Relaxed structures from a DFT study of CF2 adsorbed on W(110), with half a layer of O in threefold hollows (2×1)

They can include metastable forms and reference structures, such as a clean host or a free molecule. Learned potentials proposed many of the starting structures, and made any amorphous part.

A slab (CF2O8W64), relaxed in r2SCAN+rVV10 with the first 32 atoms held:
75
Lattice="10.9511 0 0 -3.6504 10.3248 0 0 0 25" pbc="T T F"
W 0.913 1.291 5
W 3.65 1.291 5
W 6.388 1.291 5
W 9.126 1.291 5
W 0 3.872 5
W 2.738 3.872 5
W 5.476 3.872 5
W 8.213 3.872 5
W -0.913 6.453 5
W 1.825 6.453 5
W 4.563 6.453 5
W 7.301 6.453 5
W -1.825 9.034 5
W 0.913 9.034 5
W 3.65 9.034 5
W 6.388 9.034 5
W 0 0 7.235
W 2.738 0 7.235
W 5.476 0 7.235
W 8.213 0 7.235
W -0.913 2.581 7.235
W 1.825 2.581 7.235
W 4.563 2.581 7.235
W 7.301 2.581 7.235
W -1.825 5.162 7.235
W 0.913 5.162 7.235
W 3.65 5.162 7.235
W 6.388 5.162 7.235
W -2.738 7.744 7.235
W 0 7.744 7.235
W 2.738 7.744 7.235
W 5.476 7.744 7.235
W 9.106 1.298 9.45
W 0.889 1.287 9.472
W 3.625 1.295 9.469
W 6.373 1.304 9.5
W -0.005 3.873 9.494
W 2.733 3.876 9.485
W 5.467 3.885 9.513
W 8.199 3.883 9.454
W -0.918 6.461 9.494
W 1.814 6.459 9.461
W 4.556 6.466 9.498
W 7.283 6.468 9.456
W -1.835 9.039 9.497
W 0.897 9.043 9.459
W 3.644 9.041 9.495
W 6.369 9.044 9.451
W 10.861 0.103 11.632
W 9.019 5.25 11.648
W 5.385 0.08 11.665
W 7.321 2.561 11.708
W 9.954 2.665 11.66
W 0.9 5.148 11.708
W 6.407 5.139 11.706
W 3.534 5.246 11.702
W 0.024 7.723 11.714
W 5.498 7.719 11.705
W 2.65 7.811 11.659
W 8.124 7.828 11.661
W -0.896 10.297 11.724
W 4.582 10.302 11.707
W 1.82 2.554 11.755
W 4.491 2.633 11.771
O -0.506 6.084 12.843
O -1.41 8.636 12.849
O 4.069 8.652 12.842
O 1.324 0.832 12.877
O 6.821 0.908 12.854
O 0.369 3.528 12.863
O 5.987 3.514 12.888
O 5.045 6.111 12.857
C 3.186 3.036 13.361
F 3.073 4.444 13.825
F 3.256 2.367 14.518

A slab (CF2O8W64), relaxed in r2SCAN+rVV10 with the first 32 atoms held:
75
Lattice="10.9511 0 0 -3.6504 10.3248 0 0 0 25" pbc="T T F"
W 0.913 1.291 5
W 3.65 1.291 5
W 6.388 1.291 5
W 9.126 1.291 5
W 0 3.872 5
W 2.738 3.872 5
W 5.476 3.872 5
W 8.213 3.872 5
W -0.913 6.453 5
W 1.825 6.453 5
W 4.563 6.453 5
W 7.301 6.453 5
W -1.825 9.034 5
W 0.913 9.034 5
W 3.65 9.034 5
W 6.388 9.034 5
W 0 0 7.235
W 2.738 0 7.235
W 5.476 0 7.235
W 8.213 0 7.235
W -0.913 2.581 7.235
W 1.825 2.581 7.235
W 4.563 2.581 7.235
W 7.301 2.581 7.235
W -1.825 5.162 7.235
W 0.913 5.162 7.235
W 3.65 5.162 7.235
W 6.388 5.162 7.235
W -2.738 7.744 7.235
W 0 7.744 7.235
W 2.738 7.744 7.235
W 5.476 7.744 7.235
W 0.899 9.044 9.441
W 0.898 1.311 9.515
W 3.639 1.3 9.451
W 6.385 1.294 9.489
W 9.119 1.294 9.49
W -0.01 3.895 9.502
W 2.717 3.885 9.451
W 5.462 3.887 9.485
W 8.207 3.887 9.48
W -0.92 6.469 9.498
W 1.81 6.465 9.456
W 4.555 6.462 9.496
W 7.289 6.462 9.461
W -1.834 9.045 9.499
W 3.632 9.035 9.476
W 6.372 9.041 9.476
W 4.452 2.681 11.64
W 2.648 7.85 11.641
W 5.399 0.077 11.654
W 10.913 0.062 11.741
W 1.846 2.552 11.703
W 7.228 2.57 11.663
W 0.915 5.125 11.698
W 3.545 5.24 11.663
W 6.369 5.156 11.7
W 9.001 5.249 11.719
W 0.024 7.713 11.701
W 5.498 7.73 11.719
W 8.135 7.793 11.673
W -0.877 10.292 11.701
W 9.938 2.63 11.756
W 4.577 10.315 11.752
O 5.881 3.516 12.846
O 4.954 6.071 12.848
O -1.395 8.64 12.85
O 1.446 0.894 12.887
O 6.752 0.932 12.859
O 0.531 3.501 12.879
O -0.451 6.106 12.86
O 4.078 8.622 12.867
C 9.581 0.983 13.037
F 8.976 3.804 13.276
F 9.493 1.096 14.37

A slab (CF2O8W64), relaxed in rev-vdW-DF2 with the first 32 atoms held:
75
Lattice="10.9873 0 0 -3.6624 10.3589 0 0 0 25.0825" pbc="T T F"
W 0.916 1.295 5.017
W 3.662 1.295 5.017
W 6.409 1.295 5.017
W 9.156 1.295 5.017
W 0 3.885 5.017
W 2.747 3.885 5.017
W 5.494 3.885 5.017
W 8.24 3.885 5.017
W -0.916 6.474 5.017
W 1.831 6.474 5.017
W 4.578 6.474 5.017
W 7.325 6.474 5.017
W -1.831 9.064 5.017
W 0.916 9.064 5.017
W 3.662 9.064 5.017
W 6.409 9.064 5.017
W 0 0 7.259
W 2.747 0 7.259
W 5.494 0 7.259
W 8.24 0 7.259
W -0.916 2.59 7.259
W 1.831 2.59 7.259
W 4.578 2.59 7.259
W 7.325 2.59 7.259
W -1.831 5.179 7.259
W 0.916 5.179 7.259
W 3.662 5.179 7.259
W 6.409 5.179 7.259
W -2.747 7.77 7.259
W 0 7.77 7.259
W 2.747 7.77 7.259
W 5.494 7.77 7.259
W 0.89 1.292 9.501
W 3.635 1.301 9.498
W 6.391 1.309 9.529
W 9.134 1.304 9.478
W -0.006 3.886 9.523
W 2.742 3.89 9.515
W 5.485 3.897 9.54
W 8.225 3.898 9.482
W -0.922 6.483 9.524
W 1.819 6.482 9.49
W 4.569 6.487 9.527
W 7.306 6.491 9.485
W -1.842 9.07 9.526
W 0.899 9.075 9.488
W 3.654 9.071 9.525
W 6.388 9.075 9.479
W 5.397 0.089 11.703
W 10.892 0.109 11.67
W 7.339 2.574 11.739
W 9.98 2.68 11.695
W 0.896 5.168 11.739
W 6.421 5.16 11.737
W 3.541 5.272 11.738
W 9.043 5.274 11.685
W 0.018 7.754 11.746
W 2.654 7.844 11.698
W 5.51 7.751 11.736
W 8.145 7.86 11.696
W 4.59 10.341 11.737
W 1.82 2.569 11.793
W 4.505 2.646 11.806
W -0.906 10.337 11.757
O 1.324 0.842 12.921
O 6.849 0.915 12.898
O 0.37 3.541 12.908
O 6.007 3.53 12.932
O -0.506 6.108 12.887
O 5.06 6.137 12.898
O -1.415 8.671 12.893
O 4.084 8.685 12.887
C 3.195 3.037 13.408
F 3.085 4.45 13.886
F 3.264 2.351 14.567

A slab (CF2O8W64), relaxed in vdW-DF2 with the first 32 atoms held:
75
Lattice="11.2424 0 0 -3.7475 10.5994 0 0 0 25.665" pbc="T T F"
W 0.937 1.325 5.133
W 3.747 1.325 5.133
W 6.558 1.325 5.133
W 9.369 1.325 5.133
W 0 3.975 5.133
W 2.811 3.975 5.133
W 5.622 3.975 5.133
W 8.431 3.975 5.133
W -0.937 6.625 5.133
W 1.873 6.625 5.133
W 4.684 6.625 5.133
W 7.495 6.625 5.133
W -1.874 9.274 5.133
W 0.937 9.274 5.133
W 3.747 9.274 5.133
W 6.558 9.274 5.133
W 0 0 7.428
W 2.811 0 7.428
W 5.622 0 7.428
W 8.431 0 7.428
W -0.937 2.65 7.428
W 1.873 2.65 7.428
W 4.684 2.65 7.428
W 7.495 2.65 7.428
W -1.874 5.299 7.428
W 0.937 5.299 7.428
W 3.747 5.299 7.428
W 6.558 5.299 7.428
W -2.811 7.95 7.428
W 0 7.95 7.428
W 2.811 7.95 7.428
W 5.622 7.95 7.428
W 0.919 1.325 9.726
W 3.73 1.33 9.728
W 9.354 1.339 9.687
W -0.001 3.977 9.74
W 2.806 3.976 9.748
W 8.418 3.986 9.7
W -0.948 6.641 9.737
W 1.874 6.644 9.735
W 7.472 6.64 9.698
W -1.88 9.284 9.749
W 0.926 9.284 9.713
W 6.543 9.291 9.704
W 6.548 1.338 9.753
W 5.601 3.999 9.774
W 4.675 6.653 9.756
W 3.741 9.293 9.755
W 11.141 0.123 11.943
W 9.229 5.408 11.947
W 5.532 0.051 11.986
W 7.546 2.611 12.007
W 4.64 2.704 12.049
W 10.216 2.731 11.961
W 0.861 5.282 11.956
W 6.589 5.262 12.009
W -0.007 7.937 12.009
W 5.635 7.904 12.003
W 2.662 8.034 12.046
W 8.308 8.037 11.97
W -0.897 10.583 12.031
W 4.726 10.568 12.005
W 1.904 2.639 12.071
W 3.614 5.338 12.101
O 1.383 0.897 13.189
O 7.009 0.911 13.171
O 0.37 3.603 13.177
O 6.178 3.555 13.208
O -0.525 6.246 13.161
O 5.25 6.242 13.201
O -1.47 8.872 13.168
O 4.245 8.927 13.175
C 3.294 3.658 13.378
F 2.715 6.622 13.677
F 3.222 3.704 14.752

A slab (O8W64), relaxed in rev-vdW-DF2 with the first 32 atoms held:
72
Lattice="10.9873 0 0 -3.6624 10.3589 0 0 0 25.0825" pbc="T T F"
W 0.916 1.295 5.017
W 3.662 1.295 5.017
W 6.409 1.295 5.017
W 9.156 1.295 5.017
W 0 3.885 5.017
W 2.747 3.885 5.017
W 5.494 3.885 5.017
W 8.24 3.885 5.017
W -0.916 6.474 5.017
W 1.831 6.474 5.017
W 4.578 6.474 5.017
W 7.325 6.474 5.017
W -1.831 9.064 5.017
W 0.916 9.064 5.017
W 3.662 9.064 5.017
W 6.409 9.064 5.017
W 0 0 7.259
W 2.747 0 7.259
W 5.494 0 7.259
W 8.24 0 7.259
W -0.916 2.59 7.259
W 1.831 2.59 7.259
W 4.578 2.59 7.259
W 7.325 2.59 7.259
W -1.831 5.179 7.259
W 0.916 5.179 7.259
W 3.662 5.179 7.259
W 6.409 5.179 7.259
W -2.747 7.77 7.259
W 0 7.77 7.259
W 2.747 7.77 7.259
W 5.494 7.77 7.259
W 0.905 1.305 9.528
W 3.644 1.308 9.489
W 6.399 1.305 9.528
W 9.137 1.308 9.49
W -0.01 3.894 9.528
W 2.728 3.897 9.49
W 5.483 3.894 9.528
W 8.222 3.897 9.489
W -0.926 6.484 9.528
W 1.813 6.487 9.489
W 4.568 6.484 9.528
W 7.306 6.487 9.489
W -1.842 9.074 9.528
W 0.897 9.077 9.489
W 3.652 9.074 9.528
W 6.391 9.077 9.489
W 5.391 0.09 11.7
W 10.884 0.09 11.701
W 1.841 2.569 11.748
W 7.335 2.569 11.748
W 4.475 2.68 11.701
W 9.969 2.68 11.7
W 0.925 5.159 11.748
W 6.419 5.159 11.748
W 3.559 5.269 11.7
W 9.053 5.269 11.7
W 0.01 7.749 11.748
W 5.503 7.749 11.748
W 2.644 7.859 11.7
W 8.137 7.859 11.7
W -0.906 10.339 11.748
W 4.588 10.339 11.748
O 1.34 0.916 12.9
O 6.833 0.916 12.9
O 0.424 3.505 12.9
O 5.918 3.506 12.9
O -0.491 6.095 12.9
O 5.002 6.095 12.9
O -1.407 8.685 12.9
O 4.087 8.685 12.9

A slab (CF2O8W64), relaxed in rev-vdW-DF2 with the first 32 atoms held:
75
Lattice="10.9873 0 0 -3.6624 10.3589 0 0 0 25.0825" pbc="T T F"
W 0.916 1.295 5.017
W 3.662 1.295 5.017
W 6.409 1.295 5.017
W 9.156 1.295 5.017
W 0 3.885 5.017
W 2.747 3.885 5.017
W 5.494 3.885 5.017
W 8.24 3.885 5.017
W -0.916 6.474 5.017
W 1.831 6.474 5.017
W 4.578 6.474 5.017
W 7.325 6.474 5.017
W -1.831 9.064 5.017
W 0.916 9.064 5.017
W 3.662 9.064 5.017
W 6.409 9.064 5.017
W 0 0 7.259
W 2.747 0 7.259
W 5.494 0 7.259
W 8.24 0 7.259
W -0.916 2.59 7.259
W 1.831 2.59 7.259
W 4.578 2.59 7.259
W 7.325 2.59 7.259
W -1.831 5.179 7.259
W 0.916 5.179 7.259
W 3.662 5.179 7.259
W 6.409 5.179 7.259
W -2.747 7.77 7.259
W 0 7.77 7.259
W 2.747 7.77 7.259
W 5.494 7.77 7.259
W 0.898 1.315 9.531
W 3.648 1.308 9.481
W 6.396 1.292 9.521
W 9.136 1.308 9.499
W -0.014 3.895 9.541
W 2.729 3.89 9.476
W 5.483 3.877 9.504
W 8.224 3.885 9.518
W -0.926 6.495 9.539
W 1.817 6.489 9.485
W 4.571 6.477 9.525
W 7.312 6.481 9.502
W -1.828 9.091 9.506
W 0.895 9.077 9.484
W 3.654 9.069 9.524
W 6.397 9.075 9.489
W 5.395 0.097 11.691
W 10.886 0.082 11.707
W 1.844 2.572 11.739
W 4.496 2.705 11.675
W 0.937 5.151 11.734
W 3.57 5.256 11.691
W 9.108 5.28 11.743
W 0.01 7.75 11.747
W 5.491 7.765 11.741
W 2.645 7.869 11.69
W 8.133 7.87 11.726
W -0.915 10.328 11.731
W 4.576 10.321 11.74
W 7.333 2.582 11.776
W 9.995 2.627 11.766
W 6.395 5.168 11.769
O 1.343 0.912 12.893
O 6.833 0.877 12.9
O 0.482 3.511 12.924
O 5.912 3.492 12.924
O -0.401 6.093 12.924
O 4.923 6.117 12.897
O -1.351 8.709 12.923
O 4.072 8.689 12.902
C 7.737 6.242 13.039
F 8.748 2.931 13.426
F 7.708 6.28 14.388

A slab (CF2O8W64), relaxed in vdW-DF2 with the first 32 atoms held:
75
Lattice="11.2424 0 0 -3.7475 10.5994 0 0 0 25.665" pbc="T T F"
W 0.937 1.325 5.133
W 3.747 1.325 5.133
W 6.558 1.325 5.133
W 9.369 1.325 5.133
W 0 3.975 5.133
W 2.811 3.975 5.133
W 5.622 3.975 5.133
W 8.431 3.975 5.133
W -0.937 6.625 5.133
W 1.873 6.625 5.133
W 4.684 6.625 5.133
W 7.495 6.625 5.133
W -1.874 9.274 5.133
W 0.937 9.274 5.133
W 3.747 9.274 5.133
W 6.558 9.274 5.133
W 0 0 7.428
W 2.811 0 7.428
W 5.622 0 7.428
W 8.431 0 7.428
W -0.937 2.65 7.428
W 1.873 2.65 7.428
W 4.684 2.65 7.428
W 7.495 2.65 7.428
W -1.874 5.299 7.428
W 0.937 5.299 7.428
W 3.747 5.299 7.428
W 6.558 5.299 7.428
W -2.811 7.95 7.428
W 0 7.95 7.428
W 2.811 7.95 7.428
W 5.622 7.95 7.428
W 3.732 1.339 9.702
W 6.546 1.323 9.746
W 9.35 1.338 9.724
W 2.794 3.98 9.696
W 5.613 3.968 9.728
W 8.416 3.972 9.738
W 1.861 6.641 9.705
W 4.68 6.625 9.748
W 7.484 6.63 9.731
W -1.871 9.303 9.733
W 0.913 9.288 9.703
W 3.74 9.282 9.747
W 6.546 9.286 9.709
W 0.918 1.346 9.76
W -0.009 3.985 9.764
W -0.946 6.646 9.766
W 4.592 2.773 11.946
W 5.508 0.099 11.961
W 11.13 0.074 11.985
W 1.907 2.623 12.014
W 10.221 2.689 12.046
W 0.983 5.26 12.009
W 3.655 5.378 11.963
W 9.327 5.381 12.013
W 0.027 7.919 12.023
W 5.616 7.95 12.004
W 8.294 8.049 12.012
W 2.687 8.056 11.962
W -0.921 10.557 12.007
W 4.694 10.555 12.017
W 7.521 2.637 12.053
W 6.572 5.288 12.059
O 1.372 0.921 13.17
O 6.983 0.883 13.173
O 0.511 3.583 13.206
O 6.052 3.568 13.201
O -0.395 6.222 13.199
O 5.044 6.264 13.173
O -1.376 8.901 13.199
O 4.156 8.883 13.179
C 7.966 6.359 13.323
F 8.961 2.941 13.763
F 7.946 6.416 14.699

A slab (O8W64), relaxed in vdW-DF2 with the first 32 atoms held:
72
Lattice="11.2424 0 0 -3.7475 10.5994 0 0 0 25.665" pbc="T T F"
W 0.937 1.325 5.133
W 3.747 1.325 5.133
W 6.558 1.325 5.133
W 9.369 1.325 5.133
W 0 3.975 5.133
W 2.811 3.975 5.133
W 5.622 3.975 5.133
W 8.431 3.975 5.133
W -0.937 6.625 5.133
W 1.873 6.625 5.133
W 4.684 6.625 5.133
W 7.495 6.625 5.133
W -1.874 9.274 5.133
W 0.937 9.274 5.133
W 3.747 9.274 5.133
W 6.558 9.274 5.133
W 0 0 7.428
W 2.811 0 7.428
W 5.622 0 7.428
W 8.431 0 7.428
W -0.937 2.65 7.428
W 1.873 2.65 7.428
W 4.684 2.65 7.428
W 7.495 2.65 7.428
W -1.874 5.299 7.428
W 0.937 5.299 7.428
W 3.747 5.299 7.428
W 6.558 5.299 7.428
W -2.811 7.95 7.428
W 0 7.95 7.428
W 2.811 7.95 7.428
W 5.622 7.95 7.428
W 3.728 1.337 9.711
W 9.349 1.338 9.711
W 2.791 3.987 9.711
W 8.413 3.987 9.711
W 1.854 6.637 9.711
W 7.475 6.637 9.711
W 0.917 9.287 9.711
W 6.539 9.287 9.712
W 0.928 1.335 9.753
W 6.55 1.335 9.753
W -0.008 3.984 9.753
W 5.613 3.984 9.753
W -0.946 6.634 9.753
W 4.676 6.634 9.754
W -1.882 9.284 9.753
W 3.739 9.284 9.753
W 5.506 0.09 11.974
W 11.127 0.093 11.973
W 1.904 2.62 12.026
W 7.525 2.62 12.026
W 4.569 2.74 11.974
W 10.192 2.74 11.975
W 0.966 5.269 12.027
W 6.587 5.269 12.026
W 3.632 5.39 11.975
W 9.253 5.392 11.973
W 0.029 7.92 12.026
W 5.65 7.918 12.027
W 2.694 8.04 11.974
W 8.316 8.039 11.975
W -0.907 10.569 12.027
W 4.713 10.569 12.025
O 1.377 0.925 13.178
O 6.998 0.924 13.179
O 0.439 3.575 13.179
O 6.059 3.574 13.179
O -0.499 6.225 13.179
O 5.12 6.223 13.179
O -1.436 8.875 13.179
O 4.185 8.872 13.178
